Relaxed surfaces of NbPtGe (Pnma)

Miller indices refer to the conventional cell with roughly a = 6.5 Å, b = 3.9 Å, c = 7.5 Å. A slab's termination, or an adsorbate's site, needn't be the most stable one. Unless it was free, the lattice is the bulk crystal's, which may come from another functional.

A (210) slab (20 Ge, 20 Nb and 20 Pt atoms), relaxed in r2SCAN:
60
Lattice="7.5477 0 0 0 10.1773 0 0 0 26.2214" pbc="T T F"
Ge 6.721 2.113 7.45
Ge 4.6 7.202 7.45
Nb 5.307 4.48 7.958
Nb 6.014 9.569 7.958
Pt 4.286 1.696 8.052
Pt 7.035 6.785 8.052
Ge 2.825 3.673 8.326
Pt 0.471 4.174 8.301
Ge 0.949 8.762 8.326
Pt 3.303 9.262 8.301
Nb 1.407 1.234 8.621
Nb 2.366 6.323 8.621
Ge 4.686 0.265 10.079
Nb 6.165 2.681 10.099
Ge 6.636 5.353 10.079
Nb 5.157 7.769 10.099
Pt 4.172 4.818 10.475
Pt 7.149 9.906 10.475
Pt 3.249 2.188 10.763
Pt 0.525 7.277 10.763
Nb 1.39 4.398 11.052
Nb 2.384 9.486 11.052
Ge 0.868 1.742 11.219
Ge 2.906 6.83 11.219
Ge 4.718 3.31 12.469
Ge 6.603 8.398 12.469
Nb 5.102 0.625 12.677
Nb 6.22 5.713 12.677
Pt 7.074 2.864 13.006
Pt 4.247 7.953 13.006
Pt 0.474 0.132 13.216
Pt 3.3 5.221 13.216
Nb 2.446 2.372 13.544
Nb 1.328 7.46 13.544
Ge 0.944 4.776 13.753
Ge 2.83 9.864 13.753
Ge 6.68 1.255 15.002
Ge 4.641 6.343 15.002
Nb 5.164 3.688 15.169
Nb 6.158 8.776 15.169
Pt 4.299 0.809 15.459
Pt 7.023 5.897 15.459
Pt 0.398 3.267 15.746
Pt 3.375 8.356 15.746
Nb 1.383 0.316 16.122
Ge 2.862 2.732 16.142
Nb 2.391 5.405 16.122
Ge 0.912 7.82 16.142
Nb 6.14 1.762 17.6
Nb 5.181 6.851 17.6
Pt 4.245 3.911 17.921
Ge 6.598 4.412 17.895
Pt 7.077 9 17.921
Ge 4.723 9.5 17.895
Pt 3.262 1.3 18.169
Pt 0.512 6.389 18.169
Nb 1.533 3.605 18.263
Nb 2.241 8.694 18.263
Ge 0.827 0.884 18.772
Ge 2.947 5.972 18.772

A (112) slab (20 Ge, 20 Nb and 20 Pt atoms), relaxed in r2SCAN:
60
Lattice="7.6047 0 0 -3.5943 10.0936 0 0 0 26.1728" pbc="T T F"
Ge -0.859 7.521 7.36
Ge 2.281 4.879 7.526
Pt 0.62 9.552 7.736
Pt 1.072 2.607 7.848
Ge 3.372 1.721 8.084
Pt 4.593 3.887 8.138
Nb 4.286 6.772 8.131
Nb 6.162 1.679 8.225
Ge 3.056 9.119 8.169
Nb -0.395 4.961 8.379
Nb -2.054 9.787 8.49
Pt 1.523 7.046 8.616
Pt -1.057 7.402 9.924
Ge 0.217 2.822 10.081
Ge 5.015 5.307 10.099
Nb 2.339 4.646 10.302
Nb 0.884 9.712 10.351
Pt 7.198 0.364 10.49
Pt 2.452 1.654 10.586
Nb 5.106 2.514 10.598
Nb 3.71 7.622 10.69
Ge 1.113 6.896 11.106
Ge -1.733 9.408 11.218
Pt -0.416 4.923 11.261
Ge 5.797 0.621 12.528
Ge 3.035 3.154 12.495
Pt 4.355 5.244 12.452
Nb 0.403 2.551 12.787
Nb -1.164 7.362 12.926
Pt 1.641 8.352 12.972
Nb 3.169 0.507 13.247
Pt -3.23 9.61 13.2
Nb 1.602 5.318 13.386
Ge 3.813 7.247 13.644
Pt 5.255 2.625 13.721
Ge -1.03 4.715 13.678
Pt 2.421 2.945 14.912
Ge 0.144 8.555 14.954
Ge 0.892 0.973 15.066
Nb 5.9 0.246 15.483
Nb 4.504 5.355 15.574
Pt -0.447 6.215 15.587
Pt 2.412 7.505 15.683
Nb -2.473 8.251 15.822
Nb -0.333 3.223 15.87
Ge 4.595 2.562 16.074
Ge 1.788 5.047 16.092
Pt 3.062 0.467 16.249
Pt 0.483 0.822 17.557
Nb 0.465 8.176 17.682
Nb 2.4 2.907 17.794
Nb 3.447 6.19 17.948
Nb 5.324 1.097 18.041
Pt 5.017 3.982 18.034
Ge 2.96 8.844 18.004
Ge -1.367 6.148 18.089
Pt 0.933 5.261 18.325
Pt -2.209 8.41 18.437
Ge -0.276 2.99 18.647
Ge 2.864 0.348 18.812

A (111) slab (16 Ge, 16 Nb and 16 Pt atoms), relaxed in r2SCAN:
48
Lattice="7.6047 0 0 2.0052 8.2581 0 0 0 27.2213" pbc="T T F"
Ge 4.846 1.581 7.602
Pt 5.896 3.7 8.046
Pt 8.204 7.898 8.323
Nb 7.746 1.925 8.403
Ge 6.814 5.896 8.462
Ge 3.019 7.659 8.891
Ge 2.219 3.473 9.096
Nb 5.527 8.193 9.138
Nb 4.31 5.428 9.524
Pt 1.555 5.782 9.926
Pt 4.416 2.558 10.286
Nb 7.23 3.59 10.409
Pt 1.712 1.433 10.684
Nb 6.589 0.599 10.763
Pt 6.61 6.487 11.082
Ge 3.975 0.566 11.737
Nb 3.746 6.98 11.741
Ge 5.12 4.556 11.821
Nb 2.473 3.923 12.033
Ge 8.799 6.296 12.363
Ge 7.864 2.167 12.608
Pt 7.361 4.483 13.179
Nb 5.209 2.338 13.272
Pt 2.429 1.311 13.553
Pt 7.181 0.049 13.669
Nb 6.406 7.279 13.95
Pt 4.254 5.135 14.042
Ge 3.751 7.45 14.613
Ge 2.816 3.322 14.858
Nb 1.537 5.694 15.188
Ge 6.495 5.062 15.401
Ge 5.635 0.794 15.484
Nb 7.869 2.637 15.48
Pt 5.005 3.131 16.139
Nb 3.021 0.761 16.458
Pt 2.298 8.185 16.537
Nb 4.385 6.028 16.812
Pt 7.199 7.06 16.935
Pt 2.456 3.836 17.295
Nb 7.305 4.19 17.697
Nb 6.088 1.424 18.084
Ge 1.791 6.144 18.125
Ge 0.991 1.959 18.33
Ge 4.801 3.722 18.76
Nb 3.869 7.693 18.819
Pt 3.411 1.72 18.899
Pt 5.719 5.918 19.175
Ge 6.769 8.036 19.62

A (012) slab (16 Ge, 16 Nb and 16 Pt atoms), relaxed in r2SCAN:
48
Lattice="6.5255 0 0 0 10.8611 0 0 0 24.9277" pbc="T T F"
Ge 1.742 6.647 7.565
Ge 4.877 9.429 7.583
Pt 2.372 9.059 7.726
Nb 3.394 1.033 7.926
Pt 4.264 6.975 8.139
Nb 3.08 4.425 8.284
Pt 1.167 2.605 8.589
Ge 5.198 2.874 8.635
Ge 1.251 0.061 8.812
Nb 6.417 5.264 8.902
Nb 0.147 8.335 9.221
Pt 5.462 0.366 9.392
Pt 2.257 6.433 10.168
Nb 3.43 9.314 10.197
Nb 3.056 1.518 10.525
Ge 4.769 6.722 10.478
Ge 1.693 4.017 10.552
Pt 4.281 4.238 10.754
Pt 0.98 10.542 11.289
Nb 6.311 2.433 11.501
Ge 4.964 0.028 11.837
Ge 1.523 8.148 11.758
Nb 0.153 5.632 12.024
Pt 5.511 8.481 12.001
Pt 2.248 3.599 12.926
Nb 3.415 6.448 12.904
Ge 1.701 1.191 13.091
Ge 4.786 3.932 13.169
Nb 3.048 9.646 13.426
Pt 4.243 1.538 13.639
Pt 1.019 7.842 14.174
Ge 1.506 5.357 14.449
Ge 4.956 8.063 14.375
Nb 6.319 10.562 14.403
Nb 0.167 2.766 14.731
Pt 5.519 5.647 14.76
Pt 2.199 0.853 15.536
Nb 3.41 3.745 15.707
Nb 3.154 6.816 16.025
Ge 4.514 1.158 16.116
Ge 1.936 9.206 16.293
Pt 4.43 9.474 16.339
Nb 6.343 7.655 16.644
Pt 1.001 5.104 16.789
Nb 0.131 0.185 17.001
Pt 5.635 3.02 17.202
Ge 1.615 2.651 17.345
Ge 5.004 5.433 17.362
